Relaxed structures from a DFT study of an adlayer of C6H6 on Ru(10-15)

They can include metastable forms and reference structures, such as a clean host or a free molecule. Learned potentials proposed many of the starting structures, and made any amorphous part.

A slab (C24H24Ru100), relaxed in rev-vdW-DF2 with the first 50 atoms held:
148
Lattice="14.2115 0 0 -6.4626 11.9131 0 0 0 25" pbc="T T F"
Ru 7.378 0.919 6
Ru 6.086 3.301 6
Ru 4.793 5.684 6
Ru 3.501 8.067 6
Ru 2.208 10.449 6
Ru 0.273 0.148 6.134
Ru -1.02 2.53 6.134
Ru -2.312 4.913 6.134
Ru -3.605 7.296 6.134
Ru -4.897 9.678 6.134
Ru 4.793 1.058 6.803
Ru 3.501 3.441 6.803
Ru 2.208 5.824 6.803
Ru 0.916 8.206 6.803
Ru -0.377 10.589 6.803
Ru 11.899 0.287 6.937
Ru 10.607 2.67 6.937
Ru 9.314 5.053 6.937
Ru 8.022 7.435 6.937
Ru 6.729 9.818 6.937
Ru 2.208 1.198 7.607
Ru 0.916 3.581 7.607
Ru -0.377 5.963 7.607
Ru -1.669 8.346 7.607
Ru -2.962 10.729 7.607
Ru 9.314 0.427 7.741
Ru 8.022 2.81 7.741
Ru 6.729 5.192 7.741
Ru 5.437 7.575 7.741
Ru 4.144 9.957 7.741
Ru -0.377 1.338 8.411
Ru -1.669 3.72 8.411
Ru -2.962 6.103 8.411
Ru -4.254 8.485 8.411
Ru -5.547 10.868 8.411
Ru 6.729 0.567 8.544
Ru 5.437 2.949 8.544
Ru 4.144 5.332 8.544
Ru 2.852 7.714 8.544
Ru 1.559 10.097 8.544
Ru 11.25 1.477 9.214
Ru 9.957 3.86 9.214
Ru 8.665 6.242 9.214
Ru 7.372 8.625 9.214
Ru 6.08 11.008 9.214
Ru 4.144 0.706 9.348
Ru 2.852 3.089 9.348
Ru 1.559 5.471 9.348
Ru 0.267 7.854 9.348
Ru -1.026 10.237 9.348
Ru 8.676 1.617 10.003
Ru 7.377 4.003 10
Ru 6.079 6.381 10.018
Ru 4.789 8.767 10.007
Ru 3.493 11.152 10.008
Ru 1.574 0.846 10.12
Ru 0.29 3.237 10.13
Ru -1.014 5.616 10.111
Ru -2.314 7.995 10.129
Ru -3.601 10.38 10.139
Ru 6.08 1.761 10.784
Ru 4.794 4.141 10.779
Ru 3.5 6.524 10.778
Ru 2.209 8.906 10.786
Ru 0.918 11.295 10.759
Ru 13.184 0.967 10.945
Ru 11.886 3.367 10.923
Ru 10.591 5.748 10.914
Ru 9.291 8.134 10.939
Ru 8.015 10.523 10.934
Ru 2.183 4.264 11.609
Ru -0.408 9.004 11.63
Ru -1.714 11.425 11.619
Ru 10.604 1.132 11.696
Ru 3.473 1.878 11.65
Ru 9.283 3.514 11.729
Ru 7.996 5.88 11.713
Ru 0.895 6.646 11.654
Ru 6.703 8.252 11.702
Ru 5.404 10.648 11.721
Ru 0.872 2.056 12.321
Ru -0.387 4.378 12.324
Ru -3.006 9.177 12.331
Ru -4.254 11.571 12.344
Ru 6.692 3.633 12.442
Ru -1.701 6.768 12.364
Ru 4.104 8.407 12.449
Ru 8.026 1.274 12.518
Ru 2.801 10.785 12.515
Ru 5.421 6.031 12.571
Ru 12.603 2.214 13.06
Ru 11.257 4.513 13.126
Ru 10.013 6.965 13.128
Ru 8.679 9.371 13.133
Ru 1.567 8.557 13.224
Ru 0.214 10.832 13.234
Ru 7.4 11.774 13.19
Ru 5.493 1.353 13.257
Ru 4.177 3.695 13.286
Ru 2.794 6.223 13.282
C 9.133 0.914 14.505
H 10.071 1.479 14.492
C -1.556 6.833 14.572
C 2.762 11.371 14.64
C 5.948 5.557 14.733
C 5.223 6.784 14.737
H -0.672 7.468 14.711
C 7.93 1.632 14.758
H -0.362 5.016 14.811
C -1.386 5.412 14.772
H 7.039 5.595 14.798
H 5.788 7.714 14.796
H 5.653 9.817 14.812
H 2.347 0.057 14.943
H 8.004 2.708 14.941
C -2.862 7.409 14.899
C 6.637 10.275 14.941
H 3.704 10.982 15.046
C -5.099 11.481 14.976
C 6.692 0.945 15.119
C 5.275 4.315 15.109
C 3.817 6.814 15.132
C 7.788 9.41 15.124
C 1.535 10.696 15.087
C 0.22 0.384 15.249
C -2.461 4.583 15.221
C 10.428 5.137 15.244
H -2.863 8.465 15.171
C -5.14 10.041 15.164
C 10.242 6.577 15.257
C 0.324 11.416 15.334
C 6.685 11.666 15.252
C 3.87 4.331 15.378
C 3.138 5.579 15.381
H 12.241 0.305 15.508
H 0.338 1.44 15.496
H 5.889 3.516 15.524
H 3.424 7.744 15.547
H 7.641 8.402 15.519
H 11.954 3.593 15.64
H 9.607 4.508 15.594
H -4.282 9.556 15.628
H 1.642 9.705 15.554
H 5.984 1.478 15.774
H 9.388 6.993 15.797
H 3.413 3.469 15.875
H 2.161 5.6 15.872
H -0.472 10.928 15.904

A slab (C24H24Ru100), relaxed in rev-vdW-DF2 with the first 50 atoms held:
148
Lattice="14.2115 0 0 -6.4626 11.9131 0 0 0 25" pbc="T T F"
Ru 7.378 0.919 6
Ru 6.086 3.301 6
Ru 4.793 5.684 6
Ru 3.501 8.067 6
Ru 2.208 10.449 6
Ru 0.273 0.148 6.134
Ru -1.02 2.53 6.134
Ru -2.312 4.913 6.134
Ru -3.605 7.296 6.134
Ru -4.897 9.678 6.134
Ru 4.793 1.058 6.803
Ru 3.501 3.441 6.803
Ru 2.208 5.824 6.803
Ru 0.916 8.206 6.803
Ru -0.377 10.589 6.803
Ru 11.899 0.287 6.937
Ru 10.607 2.67 6.937
Ru 9.314 5.053 6.937
Ru 8.022 7.435 6.937
Ru 6.729 9.818 6.937
Ru 2.208 1.198 7.607
Ru 0.916 3.581 7.607
Ru -0.377 5.963 7.607
Ru -1.669 8.346 7.607
Ru -2.962 10.729 7.607
Ru 9.314 0.427 7.741
Ru 8.022 2.81 7.741
Ru 6.729 5.192 7.741
Ru 5.437 7.575 7.741
Ru 4.144 9.957 7.741
Ru -0.377 1.338 8.411
Ru -1.669 3.72 8.411
Ru -2.962 6.103 8.411
Ru -4.254 8.485 8.411
Ru -5.547 10.868 8.411
Ru 6.729 0.567 8.544
Ru 5.437 2.949 8.544
Ru 4.144 5.332 8.544
Ru 2.852 7.714 8.544
Ru 1.559 10.097 8.544
Ru 11.25 1.477 9.214
Ru 9.957 3.86 9.214
Ru 8.665 6.242 9.214
Ru 7.372 8.625 9.214
Ru 6.08 11.008 9.214
Ru 4.144 0.706 9.348
Ru 2.852 3.089 9.348
Ru 1.559 5.471 9.348
Ru 0.267 7.854 9.348
Ru -1.026 10.237 9.348
Ru 8.663 1.622 10.008
Ru 7.384 3.999 10.004
Ru 6.084 6.385 10
Ru 4.787 8.764 10.018
Ru 3.497 11.149 10.007
Ru 1.569 0.85 10.139
Ru 0.281 3.228 10.119
Ru -1.002 5.62 10.13
Ru -2.307 7.998 10.111
Ru -3.606 10.378 10.129
Ru 6.087 1.765 10.758
Ru 4.788 4.143 10.786
Ru 3.502 6.523 10.78
Ru 2.208 8.907 10.778
Ru 0.916 11.288 10.786
Ru 13.186 0.992 10.934
Ru 11.891 3.35 10.945
Ru 10.593 5.75 10.924
Ru 9.298 8.13 10.914
Ru 7.999 10.517 10.939
Ru 3.457 1.896 11.619
Ru 2.179 4.261 11.65
Ru 0.89 6.648 11.609
Ru -1.7 11.388 11.63
Ru 10.574 1.118 11.72
Ru 9.311 3.514 11.696
Ru 7.991 5.896 11.73
Ru 6.704 8.263 11.713
Ru -0.397 9.03 11.654
Ru 5.411 10.635 11.702
Ru 0.916 2.041 12.344
Ru -0.419 4.438 12.32
Ru -1.679 6.761 12.324
Ru -4.298 11.56 12.331
Ru 5.401 6.015 12.442
Ru -2.993 9.15 12.364
Ru 2.811 10.788 12.449
Ru 7.971 1.254 12.509
Ru 6.733 3.655 12.521
Ru 4.131 8.411 12.572
Ru 11.312 4.597 13.06
Ru 9.967 6.896 13.126
Ru 8.719 9.349 13.127
Ru 7.388 11.754 13.134
Ru 5.376 1.305 13.236
Ru 12.571 2.244 13.192
Ru 0.277 10.941 13.226
Ru 4.2 3.741 13.258
Ru 2.884 6.075 13.285
Ru 1.503 8.609 13.284
C 7.856 3.275 14.504
H 8.789 3.849 14.495
C 7.96 1.82 14.633
C -2.849 9.211 14.572
C 4.661 7.912 14.733
C 3.958 9.152 14.733
H -1.961 9.84 14.712
H 10.833 0.269 14.815
C 6.647 3.981 14.76
H -1.669 7.387 14.822
C -2.691 7.789 14.777
H 5.753 7.933 14.798
H 4.538 10.071 14.794
C 11.813 0.735 14.945
H 1.046 2.457 14.94
C -4.15 9.799 14.897
H 8.908 1.435 15.029
C 0.067 1.961 14.974
H 6.708 5.056 14.955
C 6.742 1.129 15.074
C 5.417 3.275 15.116
C 3.969 6.682 15.113
C 2.551 9.204 15.126
C 6.508 11.792 15.129
C 0.038 0.52 15.162
C -3.773 6.97 15.226
C 9.12 7.536 15.242
H -4.145 10.857 15.163
C 5.526 1.836 15.337
C 11.851 2.127 15.254
C -1.082 2.768 15.253
C 8.947 8.977 15.257
C 2.562 6.723 15.376
C 1.853 7.983 15.383
H 6.859 0.134 15.532
H 10.94 2.673 15.508
H -0.972 3.824 15.503
H 4.569 5.876 15.536
H 2.172 10.143 15.537
H 6.368 10.784 15.527
H 0.902 0.042 15.623
H 10.631 5.979 15.649
H 8.291 6.914 15.585
H 4.691 3.8 15.757
H 8.096 9.4 15.797
H 4.739 1.34 15.912
H 2.09 5.868 15.869
H 0.879 8.022 15.879

A slab (C24H24Ru100), relaxed in rev-vdW-DF2 with the first 50 atoms held:
148
Lattice="14.2115 0 0 -6.4626 11.9131 0 0 0 25" pbc="T T F"
Ru 7.378 0.919 6
Ru 6.086 3.301 6
Ru 4.793 5.684 6
Ru 3.501 8.067 6
Ru 2.208 10.449 6
Ru 0.273 0.148 6.134
Ru -1.02 2.53 6.134
Ru -2.312 4.913 6.134
Ru -3.605 7.296 6.134
Ru -4.897 9.678 6.134
Ru 4.793 1.058 6.803
Ru 3.501 3.441 6.803
Ru 2.208 5.824 6.803
Ru 0.916 8.206 6.803
Ru -0.377 10.589 6.803
Ru 11.899 0.287 6.937
Ru 10.607 2.67 6.937
Ru 9.314 5.053 6.937
Ru 8.022 7.435 6.937
Ru 6.729 9.818 6.937
Ru 2.208 1.198 7.607
Ru 0.916 3.581 7.607
Ru -0.377 5.963 7.607
Ru -1.669 8.346 7.607
Ru -2.962 10.729 7.607
Ru 9.314 0.427 7.741
Ru 8.022 2.81 7.741
Ru 6.729 5.192 7.741
Ru 5.437 7.575 7.741
Ru 4.144 9.957 7.741
Ru -0.377 1.338 8.411
Ru -1.669 3.72 8.411
Ru -2.962 6.103 8.411
Ru -4.254 8.485 8.411
Ru -5.547 10.868 8.411
Ru 6.729 0.567 8.544
Ru 5.437 2.949 8.544
Ru 4.144 5.332 8.544
Ru 2.852 7.714 8.544
Ru 1.559 10.097 8.544
Ru 11.25 1.477 9.214
Ru 9.957 3.86 9.214
Ru 8.665 6.242 9.214
Ru 7.372 8.625 9.214
Ru 6.08 11.008 9.214
Ru 4.144 0.706 9.348
Ru 2.852 3.089 9.348
Ru 1.559 5.471 9.348
Ru 0.267 7.854 9.348
Ru -1.026 10.237 9.348
Ru 8.663 1.621 10.003
Ru 7.383 3.996 9.997
Ru 6.083 6.386 9.998
Ru 4.787 8.767 10.02
Ru 3.498 11.149 10.002
Ru 1.568 0.846 10.127
Ru 0.28 3.23 10.119
Ru -1.002 5.622 10.134
Ru -2.31 7.997 10.116
Ru -3.599 10.373 10.143
Ru 6.083 1.764 10.756
Ru 4.789 4.144 10.784
Ru 3.5 6.522 10.783
Ru 2.209 8.906 10.777
Ru 0.914 11.287 10.786
Ru 13.169 0.981 10.915
Ru 11.892 3.357 10.929
Ru 10.597 5.746 10.912
Ru 9.303 8.14 10.919
Ru 8.005 10.51 10.93
Ru 3.457 1.899 11.622
Ru 0.889 6.645 11.613
Ru -1.697 11.382 11.637
Ru 10.571 1.106 11.736
Ru 9.31 3.509 11.697
Ru 2.187 4.257 11.652
Ru 7.986 5.886 11.725
Ru 6.706 8.259 11.713
Ru -0.4 9.027 11.659
Ru 5.419 10.651 11.72
Ru -0.432 4.428 12.326
Ru -1.678 6.766 12.321
Ru -4.28 11.556 12.325
Ru 0.865 2.032 12.37
Ru 5.406 6.018 12.44
Ru -3.003 9.158 12.404
Ru 2.816 10.789 12.444
Ru 7.97 1.252 12.504
Ru 6.741 3.652 12.518
Ru 4.134 8.417 12.571
Ru 12.536 2.236 13.13
Ru 11.294 4.592 13.062
Ru 9.926 6.876 13.099
Ru 8.699 9.318 13.139
Ru 7.406 11.713 13.125
Ru 5.376 1.305 13.237
Ru 0.274 10.938 13.228
Ru 4.215 3.751 13.259
Ru 2.893 6.079 13.284
Ru 1.508 8.611 13.287
C 7.868 3.268 14.501
H 8.802 3.841 14.494
C 7.981 1.815 14.627
C 0.924 2.268 14.573
H 1.867 2.813 14.705
H -1.518 7.687 14.722
C -2.596 7.897 14.739
C 4.681 7.903 14.731
C 4.01 9.161 14.726
C -3.027 9.261 14.669
C 0.932 0.844 14.843
C -0.312 2.998 14.839
C 6.656 3.969 14.76
H 5.773 7.897 14.787
H -2.279 10.044 14.831
H 4.612 10.072 14.78
H 1.914 0.387 14.992
H 8.941 1.431 14.995
H -0.238 4.082 14.984
H 6.711 5.043 14.959
C -4.425 9.552 15.025
C 6.767 1.116 15.067
C 5.431 3.256 15.116
C 3.965 6.688 15.114
C -3.493 6.836 15.11
C 2.601 9.24 15.112
C 13.958 0.15 15.244
C 12.715 0.885 15.235
C 9.311 7.106 15.217
C 8.859 8.484 15.238
C 5.547 1.816 15.336
C 12.716 2.32 15.271
C 2.558 6.76 15.373
C 1.879 8.037 15.388
H 6.889 0.118 15.518
H 11.804 0.363 15.534
H -3.073 5.881 15.452
H 4.548 5.873 15.543
H 2.237 10.191 15.507
H -4.627 10.512 15.494
H 8.648 6.326 15.598
H 11.888 2.861 15.735
H 7.897 8.698 15.716
H 4.703 3.776 15.76
H 7.548 11.103 15.762
H 4.769 1.318 15.921
H 2.066 5.917 15.868
H 0.915 8.101 15.9

A slab (C24H24Ru100), relaxed in rev-vdW-DF2 with the first 50 atoms held:
148
Lattice="14.2115 0 0 -6.4626 11.9131 0 0 0 25" pbc="T T F"
Ru 7.378 0.919 6
Ru 6.086 3.301 6
Ru 4.793 5.684 6
Ru 3.501 8.067 6
Ru 2.208 10.449 6
Ru 0.273 0.148 6.134
Ru -1.02 2.53 6.134
Ru -2.312 4.913 6.134
Ru -3.605 7.296 6.134
Ru -4.897 9.678 6.134
Ru 4.793 1.058 6.803
Ru 3.501 3.441 6.803
Ru 2.208 5.824 6.803
Ru 0.916 8.206 6.803
Ru -0.377 10.589 6.803
Ru 11.899 0.287 6.937
Ru 10.607 2.67 6.937
Ru 9.314 5.053 6.937
Ru 8.022 7.435 6.937
Ru 6.729 9.818 6.937
Ru 2.208 1.198 7.607
Ru 0.916 3.581 7.607
Ru -0.377 5.963 7.607
Ru -1.669 8.346 7.607
Ru -2.962 10.729 7.607
Ru 9.314 0.427 7.741
Ru 8.022 2.81 7.741
Ru 6.729 5.192 7.741
Ru 5.437 7.575 7.741
Ru 4.144 9.957 7.741
Ru -0.377 1.338 8.411
Ru -1.669 3.72 8.411
Ru -2.962 6.103 8.411
Ru -4.254 8.485 8.411
Ru -5.547 10.868 8.411
Ru 6.729 0.567 8.544
Ru 5.437 2.949 8.544
Ru 4.144 5.332 8.544
Ru 2.852 7.714 8.544
Ru 1.559 10.097 8.544
Ru 11.25 1.477 9.214
Ru 9.957 3.86 9.214
Ru 8.665 6.242 9.214
Ru 7.372 8.625 9.214
Ru 6.08 11.008 9.214
Ru 4.144 0.706 9.348
Ru 2.852 3.089 9.348
Ru 1.559 5.471 9.348
Ru 0.267 7.854 9.348
Ru -1.026 10.237 9.348
Ru 8.662 1.622 10.003
Ru 7.382 3.997 9.998
Ru 6.085 6.386 9.998
Ru 4.786 8.768 10.02
Ru 3.497 11.149 10.001
Ru 1.566 0.844 10.13
Ru 0.281 3.225 10.125
Ru -1.002 5.62 10.133
Ru -2.309 7.996 10.114
Ru -3.601 10.376 10.14
Ru 6.082 1.764 10.756
Ru 4.789 4.145 10.785
Ru 3.501 6.523 10.782
Ru 2.208 8.906 10.777
Ru 0.914 11.287 10.787
Ru 13.168 0.984 10.913
Ru 11.889 3.358 10.927
Ru 10.595 5.749 10.912
Ru 9.301 8.139 10.918
Ru 8.005 10.508 10.925
Ru 3.458 1.902 11.624
Ru 0.89 6.644 11.613
Ru -1.699 11.385 11.635
Ru 10.568 1.108 11.736
Ru 9.31 3.51 11.697
Ru 2.186 4.255 11.651
Ru 7.987 5.89 11.728
Ru 6.706 8.261 11.713
Ru -0.399 9.028 11.658
Ru 5.418 10.656 11.724
Ru -0.435 4.424 12.325
Ru -1.678 6.764 12.323
Ru -4.279 11.556 12.324
Ru 0.867 2.022 12.396
Ru 5.406 6.019 12.439
Ru -2.997 9.156 12.387
Ru 2.817 10.789 12.444
Ru 7.97 1.252 12.503
Ru 6.741 3.653 12.518
Ru 4.133 8.418 12.571
Ru 12.539 2.244 13.129
Ru 11.29 4.592 13.06
Ru 9.934 6.884 13.106
Ru 8.716 9.329 13.137
Ru 7.351 11.684 13.114
Ru 5.374 1.307 13.238
Ru 0.274 10.94 13.228
Ru 4.218 3.754 13.259
Ru 2.895 6.078 13.285
Ru 1.507 8.611 13.286
C 7.877 3.258 14.5
H 8.813 3.827 14.493
C 7.981 1.804 14.628
C 0.912 2.421 14.597
C -2.955 9.242 14.632
H 1.805 3.052 14.684
H -1.534 7.587 14.727
C -2.6 7.855 14.738
C 4.681 7.923 14.73
C 3.992 9.171 14.728
C 1.05 1.013 14.807
C 6.668 3.965 14.757
H 5.773 7.931 14.788
H -2.162 9.983 14.785
H 4.582 10.09 14.779
H 2.066 0.618 14.903
C -0.388 3.039 14.857
H 8.939 1.416 14.994
H -0.403 4.118 15.045
H 6.729 5.039 14.956
C -4.33 9.619 14.989
C 6.764 1.112 15.067
C 5.438 3.258 15.113
C 3.979 6.698 15.11
C -3.551 6.858 15.141
C 2.583 9.232 15.115
C -0.073 0.198 15.183
C 12.834 0.818 15.217
C 9.272 7.212 15.227
C 8.896 8.615 15.248
C 5.548 1.819 15.336
C 12.702 2.248 15.27
C 2.573 6.751 15.374
C 1.877 8.019 15.385
H -4.468 10.614 15.407
H 6.882 0.115 15.522
H 11.986 0.216 15.549
H -3.191 5.886 15.501
H 4.574 5.888 15.535
H 2.209 10.177 15.517
H 8.562 6.474 15.605
H 7.828 11.171 15.716
H 11.837 2.702 15.758
H 4.714 3.784 15.757
H 7.963 8.888 15.752
H 4.767 1.325 15.924
H 2.094 5.903 15.875
H 0.909 8.069 15.893

A slab (C30H30Ru100), relaxed in rev-vdW-DF2 with the first 50 atoms held:
160
Lattice="14.2115 0 0 -6.4626 11.9131 0 0 0 25" pbc="T T F"
Ru 7.378 0.919 6
Ru 6.086 3.301 6
Ru 4.793 5.684 6
Ru 3.501 8.067 6
Ru 2.208 10.449 6
Ru 0.273 0.148 6.134
Ru -1.02 2.53 6.134
Ru -2.312 4.913 6.134
Ru -3.605 7.296 6.134
Ru -4.897 9.678 6.134
Ru 4.793 1.058 6.803
Ru 3.501 3.441 6.803
Ru 2.208 5.824 6.803
Ru 0.916 8.206 6.803
Ru -0.377 10.589 6.803
Ru 11.899 0.287 6.937
Ru 10.607 2.67 6.937
Ru 9.314 5.053 6.937
Ru 8.022 7.435 6.937
Ru 6.729 9.818 6.937
Ru 2.208 1.198 7.607
Ru 0.916 3.581 7.607
Ru -0.377 5.963 7.607
Ru -1.669 8.346 7.607
Ru -2.962 10.729 7.607
Ru 9.314 0.427 7.741
Ru 8.022 2.81 7.741
Ru 6.729 5.192 7.741
Ru 5.437 7.575 7.741
Ru 4.144 9.957 7.741
Ru -0.377 1.338 8.411
Ru -1.669 3.72 8.411
Ru -2.962 6.103 8.411
Ru -4.254 8.485 8.411
Ru -5.547 10.868 8.411
Ru 6.729 0.567 8.544
Ru 5.437 2.949 8.544
Ru 4.144 5.332 8.544
Ru 2.852 7.714 8.544
Ru 1.559 10.097 8.544
Ru 11.25 1.477 9.214
Ru 9.957 3.86 9.214
Ru 8.665 6.242 9.214
Ru 7.372 8.625 9.214
Ru 6.08 11.008 9.214
Ru 4.144 0.706 9.348
Ru 2.852 3.089 9.348
Ru 1.559 5.471 9.348
Ru 0.267 7.854 9.348
Ru -1.026 10.237 9.348
Ru 8.661 1.625 10.007
Ru 7.371 4.008 10.023
Ru 6.09 6.395 10.013
Ru 4.814 8.761 10.023
Ru 3.494 11.149 10.003
Ru 1.551 0.848 10.129
Ru 0.273 3.229 10.121
Ru -1.014 5.616 10.123
Ru -2.315 8.001 10.114
Ru -3.606 10.382 10.134
Ru 6.086 1.748 10.755
Ru 4.783 4.119 10.789
Ru 3.484 6.532 10.784
Ru 2.203 8.908 10.792
Ru 0.902 11.285 10.789
Ru 13.185 0.98 10.925
Ru 11.869 3.364 10.905
Ru 10.573 5.765 10.94
Ru 7.998 10.51 10.935
Ru 9.29 8.131 10.956
Ru 3.429 1.893 11.618
Ru 2.177 4.269 11.634
Ru 0.895 6.639 11.622
Ru -0.381 9.047 11.592
Ru -1.688 11.383 11.612
Ru 10.574 1.107 11.717
Ru 9.32 3.501 11.708
Ru 5.39 10.67 11.717
Ru 7.999 5.884 11.79
Ru 6.688 8.283 11.853
Ru -0.432 4.413 12.299
Ru -4.269 11.54 12.326
Ru 0.886 2.018 12.444
Ru -1.652 6.78 12.38
Ru -2.93 9.189 12.383
Ru 8.001 1.246 12.516
Ru 6.636 3.56 12.523
Ru 5.317 5.946 12.505
Ru 4.032 8.428 12.484
Ru 2.806 10.774 12.465
Ru 12.493 2.207 13.105
Ru 11.28 4.557 13.072
Ru 8.776 9.43 13.146
Ru 7.377 11.735 13.138
Ru 5.301 1.397 13.214
Ru 4.088 3.774 13.235
Ru 2.855 6.188 13.222
Ru 10.051 6.991 13.175
Ru 1.589 8.533 13.274
Ru 0.282 10.968 13.359
C 6.75 6.815 13.866
C 6.498 8.218 14.107
C 8.051 6.246 14.216
H 5.86 6.134 14.265
H 5.452 8.489 14.342
H 8.103 5.176 14.351
C 8.173 2.603 14.512
H 9.089 3.206 14.475
C -0.935 7.008 14.475
C -2.15 7.78 14.451
C -2.149 9.229 14.483
C 8.32 1.202 14.724
C 1.173 1.679 14.712
C 0.471 2.911 14.693
C 6.904 3.291 14.695
H 1.044 3.843 14.711
H 2.261 1.692 14.82
C 0.327 7.684 14.81
C 7.5 9.022 14.8
H 9.329 0.815 14.895
H -1.025 5.996 14.886
H -3.013 7.275 14.926
H -3.04 9.683 14.932
C -0.897 9.903 14.857
C 0.457 0.445 15.049
C -0.952 2.96 15.007
C 8.965 7.006 15.027
C 7.189 0.375 15.149
C 5.764 2.466 15.103
C 0.311 9.111 15.064
H 6.926 4.272 15.178
C 8.724 8.415 15.233
C 13.25 0.49 15.257
C 5.912 1.068 15.32
C 12.539 1.746 15.254
H 7.143 9.905 15.326
H -1.369 3.91 15.358
H 0.987 7.089 15.45
H -5.419 11.545 15.485
H 4.921 2.982 15.582
H -1.064 10.665 15.621
H 11.547 1.791 15.709
H 6.274 11.557 15.719
H 9.545 6.454 15.777
H 1.019 9.485 15.811
H 5.116 0.561 15.874
H 0.968 11.518 15.892
H 9.332 8.934 15.978
H 3.068 7.821 16.202
H 2.01 5.574 16.526
C 3.651 6.989 16.603
C 3.063 5.731 16.774
H 5.452 8.163 16.819
C 4.992 7.181 16.944
C 3.814 4.672 17.29
H 3.346 3.695 17.434
C 5.747 6.118 17.442
C 5.157 4.864 17.618
H 6.798 6.269 17.699
H 5.748 4.033 18.01

A slab (C30H30Ru100), relaxed in rev-vdW-DF2 with the first 50 atoms held:
160
Lattice="14.2115 0 0 -6.4626 11.9131 0 0 0 25" pbc="T T F"
Ru 7.378 0.919 6
Ru 6.086 3.301 6
Ru 4.793 5.684 6
Ru 3.501 8.067 6
Ru 2.208 10.449 6
Ru 0.273 0.148 6.134
Ru -1.02 2.53 6.134
Ru -2.312 4.913 6.134
Ru -3.605 7.296 6.134
Ru -4.897 9.678 6.134
Ru 4.793 1.058 6.803
Ru 3.501 3.441 6.803
Ru 2.208 5.824 6.803
Ru 0.916 8.206 6.803
Ru -0.377 10.589 6.803
Ru 11.899 0.287 6.937
Ru 10.607 2.67 6.937
Ru 9.314 5.053 6.937
Ru 8.022 7.435 6.937
Ru 6.729 9.818 6.937
Ru 2.208 1.198 7.607
Ru 0.916 3.581 7.607
Ru -0.377 5.963 7.607
Ru -1.669 8.346 7.607
Ru -2.962 10.729 7.607
Ru 9.314 0.427 7.741
Ru 8.022 2.81 7.741
Ru 6.729 5.192 7.741
Ru 5.437 7.575 7.741
Ru 4.144 9.957 7.741
Ru -0.377 1.338 8.411
Ru -1.669 3.72 8.411
Ru -2.962 6.103 8.411
Ru -4.254 8.485 8.411
Ru -5.547 10.868 8.411
Ru 6.729 0.567 8.544
Ru 5.437 2.949 8.544
Ru 4.144 5.332 8.544
Ru 2.852 7.714 8.544
Ru 1.559 10.097 8.544
Ru 11.25 1.477 9.214
Ru 9.957 3.86 9.214
Ru 8.665 6.242 9.214
Ru 7.372 8.625 9.214
Ru 6.08 11.008 9.214
Ru 4.144 0.706 9.348
Ru 2.852 3.089 9.348
Ru 1.559 5.471 9.348
Ru 0.267 7.854 9.348
Ru -1.026 10.237 9.348
Ru 8.662 1.625 10.007
Ru 7.37 4.008 10.023
Ru 6.089 6.395 10.013
Ru 4.814 8.761 10.023
Ru 3.493 11.149 10.004
Ru 1.551 0.848 10.129
Ru 0.273 3.229 10.121
Ru -1.014 5.616 10.122
Ru -2.314 8.001 10.114
Ru -3.606 10.382 10.134
Ru 6.085 1.749 10.756
Ru 4.783 4.119 10.789
Ru 3.484 6.532 10.785
Ru 2.203 8.908 10.792
Ru 0.902 11.285 10.789
Ru 13.185 0.98 10.925
Ru 11.869 3.364 10.905
Ru 10.573 5.765 10.94
Ru 7.998 10.51 10.934
Ru 9.29 8.131 10.955
Ru 3.429 1.893 11.618
Ru 2.177 4.269 11.634
Ru 0.895 6.639 11.622
Ru -0.381 9.047 11.592
Ru -1.688 11.383 11.612
Ru 10.574 1.108 11.717
Ru 9.32 3.501 11.708
Ru 5.389 10.671 11.717
Ru 7.999 5.884 11.79
Ru 6.688 8.283 11.851
Ru -0.432 4.412 12.299
Ru -4.269 11.54 12.326
Ru 0.886 2.018 12.445
Ru -1.652 6.78 12.379
Ru -2.929 9.189 12.383
Ru 8.002 1.246 12.515
Ru 6.636 3.56 12.522
Ru 5.316 5.945 12.506
Ru 4.033 8.427 12.485
Ru 2.806 10.774 12.465
Ru 12.495 2.208 13.105
Ru 11.28 4.558 13.071
Ru 8.775 9.43 13.145
Ru 7.376 11.734 13.138
Ru 5.302 1.398 13.214
Ru 4.088 3.773 13.235
Ru 2.855 6.189 13.223
Ru 10.05 6.991 13.175
Ru 1.589 8.533 13.274
Ru 0.282 10.968 13.359
C 6.751 6.811 13.864
C 6.494 8.215 14.101
C 8.053 6.248 14.217
H 5.864 6.129 14.266
H 5.446 8.479 14.341
H 8.11 5.178 14.354
C -2.152 7.781 14.449
C 8.177 2.6 14.511
H 9.094 3.203 14.473
C -0.937 7.008 14.473
C -2.149 9.23 14.483
C 8.323 1.2 14.725
C 1.176 1.667 14.714
C 0.482 2.903 14.692
C 6.908 3.29 14.694
H 1.061 3.832 14.712
H 2.264 1.673 14.819
C 0.326 7.683 14.809
C 7.493 9.023 14.794
H 9.332 0.812 14.895
H -1.028 5.996 14.885
H -3.015 7.276 14.925
H -3.04 9.684 14.932
C -0.897 9.902 14.858
C -0.941 2.961 15.004
C 8.964 7.013 15.027
C 0.452 0.438 15.051
C 7.191 0.374 15.149
C 5.769 2.467 15.104
C 0.31 9.11 15.064
H 6.931 4.273 15.174
C 8.717 8.422 15.231
C 13.246 0.492 15.256
C 5.914 1.068 15.32
C 12.543 1.752 15.254
H 7.131 9.907 15.316
H -1.352 3.913 15.356
H 0.986 7.085 15.446
H -5.429 11.535 15.488
H 4.925 2.983 15.58
H -1.063 10.664 15.621
H 11.551 1.803 15.711
H 6.263 11.561 15.717
H 9.544 6.464 15.78
H 1.018 9.484 15.811
H 5.119 0.563 15.875
H 0.969 11.516 15.892
H 9.322 8.944 15.977
H 2.939 7.969 16.322
H 2.09 5.626 16.571
C 3.607 7.171 16.651
C 3.136 5.861 16.782
C 4.941 7.463 16.946
H 5.307 8.488 16.856
C 3.997 4.849 17.21
H 3.619 3.831 17.33
C 5.806 6.447 17.354
C 5.334 5.139 17.487
H 6.852 6.677 17.572
H 6.01 4.344 17.811
